Relaxed structures: Cd3SbBr3

In Cd3SbBr3, a fraction x of the Br atoms was replaced by Cl. Every composition used one cell of 7 atoms with 3 of these sites, and the atoms and the lattice relaxed.

Cd3SbBr3 (Pm), relaxed in r2SCAN (doubtful: two programs disagree under PBEsol):
{"group": "Pm", "cell": {"a": 7.397, "b": 4.761, "c": 7.42, "beta": 98.62}, "sites": [["Br", "1a", 0.9063, 0, 0.3524], ["Br", "1b", 0.4545, 0.5, 0.4134], ["Br", "1b", 0.8225, 0.5, 0.8903], ["Cd", "1a", 0.002, 0, 0.0226], ["Cd", "1a", 0.552, 0, 0.2383], ["Cd", "1b", 0.4347, 0.5, 0.7767], ["Sb", "1a", 0.3345, 0, 0.9091]]}

Cd3SbBrCl2 (Pm), relaxed in PBEsol:
{"group": "Pm", "cell": {"a": 7.078, "b": 4.654, "c": 7.17, "beta": 101.46}, "sites": [["Br", "1a", 0.3697, 0, 0.9201], ["Cd", "1a", 0.0198, 0, 0.9887], ["Cd", "1a", 0.2392, 0, 0.5529], ["Cd", "1b", 0.7608, 0.5, 0.4348], ["Cl", "1b", 0.4125, 0.5, 0.4812], ["Cl", "1b", 0.9103, 0.5, 0.8111], ["Sb", "1a", 0.8904, 0, 0.3177]]}

Cd3SbBrCl2 (Pm), relaxed in r2SCAN:
{"group": "Pm", "cell": {"a": 7.149, "b": 4.69, "c": 7.24, "beta": 101.17}, "sites": [["Br", "1a", 0.3669, 0, 0.9195], ["Cd", "1a", 0.0166, 0, 0.989], ["Cd", "1a", 0.2413, 0, 0.5528], ["Cd", "1b", 0.7618, 0.5, 0.4325], ["Cl", "1b", 0.4136, 0.5, 0.4807], ["Cl", "1b", 0.9083, 0.5, 0.8113], ["Sb", "1a", 0.8942, 0, 0.3206]]}

Cd3SbCl3 (Pm), relaxed in HSE06:
{"group": "Pm", "cell": {"a": 7.373, "b": 4.65, "c": 7.375, "beta": 96.49}, "sites": [["Cd", "1a", 0.006, 0, 0.988], ["Cd", "1a", 0.252, 0, 0.5391], ["Cd", "1b", 0.7824, 0.5, 0.4538], ["Cl", "1a", 0.3167, 0, 0.8803], ["Cl", "1b", 0.4347, 0.5, 0.4867], ["Cl", "1b", 0.8903, 0.5, 0.8222], ["Sb", "1a", 0.9206, 0, 0.3364]]}
